Relaxed crystal structures

Co3InSnS2 (R-3m), relaxed in r2SCAN+rVV10:
{"group": "R-3m", "cell": {"a": 5.231, "c": 13.451}, "sites": [["In", "3a", 0, 0, 0], ["Sn", "3b", 0, 0, 0.5], ["Co", "9d", 0.5, 0, 0.5], ["S", "6c", 0, 0, 0.2798]]}

TlInSn2S4 (C2/m), relaxed in r2SCAN+rVV10:
{"group": "C2/m", "cell": {"a": 12.578, "b": 3.898, "c": 8.424, "beta": 109.45}, "sites": [["In", "2a", 0, 0, 0], ["Sn", "4i", 0.2396, 0, 0.75], ["S", "4i", 0.1358, 0, 0.3114], ["S", "4i", 0.3757, 0, 0.057], ["Tl", "2d", 0, 0.5, 0.5]]}

TlInSn2S4 (P2/m), relaxed in r2SCAN+rVV10:
{"group": "P2/m", "cell": {"a": 7.202, "b": 3.993, "c": 6.901, "beta": 108.34}, "sites": [["In", "1a", 0, 0, 0], ["Sn", "1g", 0.5, 0, 0.5], ["Tl", "1e", 0.5, 0.5, 0], ["Sn", "1f", 0, 0.5, 0.5], ["S", "2m", 0.2259, 0, 0.7369], ["S", "2n", 0.2321, 0.5, 0.2495]]}

TlPb2InS4 (Cmmm), relaxed in r2SCAN+rVV10:
{"group": "Cmmm", "cell": {"a": 11.71, "b": 8.544, "c": 4.015}, "sites": [["In", "2a", 0, 0, 0], ["Tl", "2b", 0.5, 0, 0], ["Pb", "4f", 0.25, 0.25, 0.5], ["S", "4g", 0.2285, 0, 0], ["S", "4j", 0, 0.2104, 0.5]]}

AgPb2InS4 (P2/m), relaxed in r2SCAN+rVV10:
{"group": "P2/m", "cell": {"a": 6.913, "b": 4.033, "c": 6.848, "beta": 108.35}, "sites": [["In", "1a", 0, 0, 0], ["Pb", "1g", 0.5, 0, 0.5], ["Ag", "1e", 0.5, 0.5, 0], ["Pb", "1f", 0, 0.5, 0.5], ["S", "2m", 0.2469, 0, 0.7799], ["S", "2n", 0.2404, 0.5, 0.221]]}

AgPb2InS4 (C2/m), relaxed in r2SCAN+rVV10:
{"group": "C2/m", "cell": {"a": 13.228, "b": 3.976, "c": 7.076, "beta": 100.15}, "sites": [["In", "2a", 0, 0, 0], ["Pb", "4i", 0.2565, 0, 0.7436], ["S", "4i", 0.1043, 0, 0.3484], ["S", "4i", 0.3844, 0, 0.104], ["Ag", "2d", 0, 0.5, 0.5]]}

AgInSn2S4 (C2/m), relaxed in r2SCAN+rVV10:
{"group": "C2/m", "cell": {"a": 13.033, "b": 3.922, "c": 7.181, "beta": 96.82}, "sites": [["In", "2a", 0, 0, 0], ["Sn", "4i", 0.268, 0, 0.7436], ["S", "4i", 0.0923, 0, 0.332], ["S", "4i", 0.3694, 0, 0.0789], ["Ag", "2d", 0, 0.5, 0.5]]}

Tl2BiInS4 (R-3m), relaxed in r2SCAN:
{"group": "R-3m", "cell": {"a": 3.992, "c": 44.794}, "sites": [["In", "3a", 0, 0, 0], ["Bi", "3b", 0, 0, 0.5], ["Tl", "6c", 0, 0, 0.252], ["S", "6c", 0, 0, 0.1305], ["S", "6c", 0, 0, 0.3645]]}

TlInTeS (R3m), relaxed in r2SCAN:
{"group": "R3m", "cell": {"a": 4.123, "c": 23.303}, "sites": [["In", "3a", 0, 0, 0], ["Tl", "3a", 0, 0, 0.5169], ["S", "3a", 0, 0, 0.2729], ["Te", "3a", 0, 0, 0.7396]]}

AgPb2InS4 (C2/m), relaxed in r2SCAN:
{"group": "C2/m", "cell": {"a": 13.31, "b": 3.993, "c": 7.15, "beta": 99.61}, "sites": [["In", "2a", 0, 0, 0], ["Pb", "4i", 0.2595, 0, 0.7449], ["S", "4i", 0.1015, 0, 0.3446], ["S", "4i", 0.3825, 0, 0.0987], ["Ag", "2d", 0, 0.5, 0.5]]}

LiPb2InS4 (C2/m), relaxed in r2SCAN+rVV10:
{"group": "C2/m", "cell": {"a": 13.425, "b": 3.95, "c": 6.933, "beta": 100.33}, "sites": [["Li", "2a", 0, 0, 0], ["Pb", "4i", 0.2412, 0, 0.7531], ["In", "2d", 0, 0.5, 0.5], ["S", "4i", 0.109, 0, 0.382], ["S", "4i", 0.391, 0, 0.1435]]}
